Relaxed surfaces of AlGa2P3 (Cc)

Miller indices refer to the conventional cell with roughly a = 6.7 Å, b = 11.6 Å, c = 6.7 Å, beta = 109.5°. A slab's termination, or an adsorbate's site, needn't be the most stable one. Unless it was free, the lattice is the bulk crystal's, which may come from another functional.

A (010) slab (4 Al, 8 Ga and 12 P atoms), relaxed in r2SCAN with the first 8 atoms held:
24
Lattice="6.6902 0 0 -2.231 6.3071 0 0 0 23.6022" pbc="T T F"
Ga 0.001 0 10.835
P 2.23 0.786 10.839
Al 2.228 3.152 10.837
P 4.46 3.943 10.835
Ga 3.346 0.001 12.771
P 5.575 0.79 12.764
Ga -1.115 3.155 12.763
P 1.114 3.943 12.77
P 2.327 0.719 6.798
P 4.568 3.867 6.8
Ga 2.53 2.945 7.399
Ga -1.935 6.096 7.403
Al 3.312 0.021 8.836
Ga 5.553 3.169 8.848
P 5.547 0.805 8.913
P 1.091 3.961 8.911
P 2.202 0.806 14.693
P 4.433 3.962 14.688
Al 6.656 0.023 14.765
Ga 2.203 3.171 14.758
Al -0.818 2.946 16.204
Ga 1.409 6.095 16.208
P 5.67 0.717 16.799
P 1.222 3.871 16.804

A (010) slab (4 Al, 8 Ga and 12 P atoms), relaxed in r2SCAN:
24
Lattice="6.6902 0 0 -2.231 6.3071 0 0 0 23.5972" pbc="T T F"
P 5.616 0.756 6.782
P 1.16 3.916 6.775
Al -0.873 2.985 7.393
Ga 1.355 6.136 7.39
Ga 6.611 0.059 8.819
Ga 2.149 3.211 8.812
P 2.152 0.846 8.915
P 4.379 4 8.918
P 5.513 0.833 10.802
P 1.053 3.986 10.797
Al 3.272 0.049 10.866
Ga 5.506 3.204 10.867
Ga 6.621 0.051 12.73
Al 2.156 3.203 12.731
P 2.169 0.832 12.8
P 4.398 3.986 12.795
P 5.495 0.846 14.679
P 1.037 3.999 14.682
Ga 3.264 0.057 14.785
Ga 5.496 3.212 14.778
Ga 2.471 2.982 16.207
Al -1.989 6.138 16.204
P 2.275 0.762 16.822
P 4.5 3.909 16.815

A (33-1) slab (12 Al, 24 Ga and 36 P atoms), relaxed in r2SCAN with the first 24 atoms held:
72
Lattice="6.6896 0 0 -0.0014 18.9214 0 0 0 23.6005" pbc="T T F"
Ga 2.512 -0.001 10.837
P 2.511 2.364 10.836
Al 0.28 3.155 10.834
P 0.281 5.521 10.836
Al 4.737 6.309 10.832
P 4.735 8.675 10.833
Ga 2.504 9.46 10.833
P 2.505 11.825 10.833
Ga 0.277 12.614 10.835
P 0.277 14.979 10.834
Ga 4.737 15.768 10.835
P 4.738 18.132 10.835
Ga 5.852 0 12.766
P 5.852 2.365 12.766
Ga 3.623 3.154 12.766
P 3.623 5.518 12.766
Ga 1.396 6.307 12.768
P 1.395 8.671 12.767
Al 5.854 9.463 12.765
P 5.855 11.828 12.767
Al 3.622 12.616 12.764
P 3.619 14.982 12.764
Ga 1.389 15.767 12.764
P 1.39 18.132 12.764
P 2.617 2.438 6.795
P 0.39 5.594 6.79
P 4.852 8.741 6.79
P 2.611 11.9 6.793
P 0.365 15.056 6.803
P 4.829 18.2 6.804
Ga 2.801 0.212 7.405
Ga 0.58 3.366 7.391
Ga 5.04 6.514 7.385
Al 2.812 9.672 7.38
Al 0.577 12.826 7.388
Ga 5.025 15.976 7.408
Ga 3.599 3.139 8.843
Ga 1.37 6.292 8.843
Ga 5.825 9.44 8.842
Ga 3.595 12.589 8.84
Al 1.36 15.747 8.833
Al 5.822 18.905 8.836
P 5.831 2.353 8.908
P 3.602 5.504 8.906
P 1.371 8.658 8.902
P 5.828 11.806 8.906
P 3.59 14.954 8.917
P 1.364 18.115 8.917
P 2.483 2.352 14.693
P 0.254 5.506 14.696
P 4.716 8.656 14.692
P 2.484 11.805 14.688
P 0.248 14.957 14.687
P 4.71 18.115 14.689
Ga 0.249 3.139 14.755
Ga 4.708 6.288 14.763
Ga 2.482 9.439 14.763
Ga 0.255 12.595 14.761
Al 4.705 15.747 14.764
Al 2.477 18.904 14.76
Ga 6.152 0.211 16.2
Al 3.924 3.367 16.215
Al 1.692 6.522 16.221
Ga 6.145 9.673 16.217
Ga 3.917 12.82 16.204
Ga 1.688 15.974 16.191
P 5.966 2.435 16.804
P 3.728 5.593 16.809
P 1.493 8.756 16.81
P 5.954 11.904 16.81
P 3.716 15.047 16.801
P 1.491 18.199 16.795

A (101) slab (12 Al, 24 Ga and 36 P atoms), relaxed in r2SCAN with the first 24 atoms held:
72
Lattice="10.9255 0 0 0 11.5864 0 0 0 23.5987" pbc="T T F"
P 1.364 0.968 10.833
P 6.829 0.965 10.835
Ga 0 2.9 10.835
Ga 5.463 2.893 10.835
P 1.366 4.829 10.835
P 6.827 4.825 10.833
Ga 0 6.758 10.835
Al 5.463 6.76 10.832
P 1.367 8.687 10.835
P 6.829 8.693 10.835
Al 0 10.619 10.832
Ga 5.462 10.622 10.835
Al 2.732 0.967 12.763
Ga 8.194 0.965 12.766
P 4.098 2.9 12.766
P 9.561 2.894 12.766
Ga 2.731 4.828 12.766
Al 8.194 4.826 12.763
P 4.097 6.758 12.766
P 9.558 6.762 12.764
Ga 2.732 8.686 12.767
Ga 8.194 8.694 12.767
P 4.096 10.618 12.764
P 9.56 10.622 12.766
P 1.497 0.967 6.794
P 6.942 0.972 6.804
P 1.479 4.821 6.804
P 6.96 4.826 6.794
P 1.5 8.698 6.795
P 6.963 8.682 6.795
Ga 0.36 2.89 7.4
Ga 5.822 2.903 7.4
Al 0.366 6.765 7.393
Ga 5.828 6.757 7.387
Ga 0.366 10.623 7.387
Al 5.829 10.614 7.393
Ga 2.702 0.965 8.845
Al 8.154 0.965 8.832
Al 2.691 4.828 8.832
Ga 8.164 4.829 8.845
Ga 2.7 8.69 8.844
Ga 8.163 8.69 8.844
P 4.063 2.897 8.915
P 9.526 2.896 8.915
P 4.068 6.758 8.906
P 9.529 6.761 8.909
P 4.067 10.619 8.909
P 9.531 10.622 8.906
P 1.335 0.965 14.69
P 6.799 0.967 14.692
P 1.336 4.827 14.692
P 6.798 4.828 14.69
P 1.331 8.69 14.687
P 6.794 8.689 14.687
Ga 5.432 2.9 14.758
Ga 10.895 2.893 14.758
Ga 5.428 6.758 14.76
Al 10.888 6.758 14.762
Al 5.426 10.621 14.762
Ga 10.891 10.622 14.76
Ga 3.093 0.968 16.207
Al 8.561 0.97 16.212
Al 3.098 4.824 16.212
Ga 8.556 4.825 16.207
Ga 3.091 8.692 16.201
Ga 8.554 8.688 16.201
P 4.232 2.889 16.806
P 9.694 2.904 16.806
P 4.221 6.766 16.803
P 9.678 6.758 16.8
P 4.216 10.622 16.8
P 9.684 10.614 16.803

A (13-3) slab (12 Al, 24 Ga and 36 P atoms), relaxed in r2SCAN with the first 24 atoms held:
72
Lattice="11.5874 0 0 3.8625 10.9238 0 0 0 23.602" pbc="T T F"
Ga 3.377 0.685 10.833
Ga 7.241 0.682 10.835
Al 11.106 0.683 10.837
P 5.312 4.778 10.838
P 9.172 4.781 10.832
P 13.035 4.778 10.835
Al 3.38 6.147 10.835
Ga 7.241 6.145 10.835
Ga 11.106 6.141 10.836
P 5.312 10.238 10.835
P 9.171 10.244 10.835
P 13.035 10.241 10.834
P 3.378 2.05 12.764
P 7.241 2.047 12.766
P 11.105 2.047 12.77
Ga 1.447 3.414 12.766
Ga 5.312 3.41 12.768
Al 9.173 3.416 12.767
P 3.377 7.513 12.767
P 7.241 7.51 12.765
P 11.105 7.507 12.767
Ga 5.31 8.875 12.767
Al 9.174 8.876 12.768
Ga 13.033 8.877 12.764
P 13.04 4.646 6.795
P 5.311 4.664 6.8
P 9.167 4.651 6.796
P 5.319 10.111 6.794
P 9.175 10.128 6.802
P 13.026 10.108 6.794
Ga 3.377 0.323 7.398
Ga 7.247 0.323 7.399
Al 11.103 0.313 7.382
Ga 3.375 5.782 7.393
Ga 7.243 5.785 7.399
Al 11.106 5.778 7.389
Ga 1.446 3.444 8.844
Ga 9.174 3.448 8.841
Al 5.312 3.452 8.838
Ga 5.312 8.907 8.842
Al 9.175 8.916 8.838
Ga 13.035 8.907 8.843
P 3.378 2.082 8.913
P 7.243 2.082 8.915
P 11.103 2.073 8.904
P 3.379 7.541 8.909
P 7.243 7.544 8.914
P 11.105 7.539 8.91
P 5.309 4.811 14.687
P 9.173 4.806 14.695
P 13.036 4.813 14.689
P 5.311 10.275 14.687
P 9.173 10.268 14.694
P 13.033 10.272 14.693
Al 3.38 0.721 14.765
Ga 7.241 0.715 14.758
Ga 11.103 0.714 14.761
Al 3.379 6.188 14.771
Ga 7.24 6.174 14.752
Ga 11.105 6.175 14.758
Al 9.174 3.047 16.217
Ga 1.443 3.052 16.203
Ga 5.314 3.053 16.203
Ga 5.313 8.516 16.202
Ga 9.173 8.509 16.213
Al 13.031 8.509 16.21
P 3.379 1.935 16.798
P 7.236 1.918 16.806
P 11.11 1.916 16.81
P 3.385 7.395 16.803
P 7.239 7.38 16.802
P 11.098 7.376 16.807
